Relaxed crystal structures

Ba2CuO2Cl (R-3m), relaxed in r2SCANh:
{"group": "R-3m", "cell": {"a": 4.271, "c": 28.425}, "sites": [["Ba", "6c", 0, 0, 0.2455], ["Cu", "3a", 0, 0, 0], ["O", "6c", 0, 0, 0.0629], ["Cl", "3b", 0, 0, 0.5]]}

BaHgO2 (Pnnm), relaxed in r2SCANh:
{"group": "Pnnm", "cell": {"a": 6.129, "b": 6.862, "c": 3.986}, "sites": [["Ba", "2a", 0, 0, 0], ["Hg", "2c", 0, 0.5, 0], ["O", "4g", 0.2614, 0.3308, 0]]}

BaHgO2 (P-31m), relaxed in r2SCANh:
{"group": "P-31m", "cell": {"a": 7.016, "c": 6.019}, "sites": [["Ba", "1a", 0, 0, 0], ["Ba", "2c", "1/3", "2/3", 0], ["Hg", "3g", 0.5, 0, 0.5], ["O", "6k", 0.3429, 0, 0.2255]]}

Ba2LuAuO4 (P4/mmm), relaxed in r2SCANh:
{"group": "P4/mmm", "cell": {"a": 4.27, "c": 8.428}, "sites": [["Ba", "2h", 0.5, 0.5, 0.2785], ["Lu", "1b", 0, 0, 0.5], ["Au", "1a", 0, 0, 0], ["O", "2e", 0, 0.5, 0.5], ["O", "2g", 0, 0, 0.2352]]}

BaHgO2 (C2/m), relaxed in r2SCANh:
{"group": "C2/m", "cell": {"a": 20.492, "b": 4.045, "c": 6.177, "beta": 88.87}, "sites": [["Ba", "2a", 0, 0, 0], ["Ba", "4i", 0.6642, 0, 0.49], ["Hg", "2d", 0, 0.5, 0.5], ["Hg", "4i", 0.1718, 0, 0.9863], ["O", "4i", 0.554, 0, 0.7604], ["O", "4i", 0.1146, 0, 0.2479], ["O", "4i", 0.2225, 0, 0.7115]]}
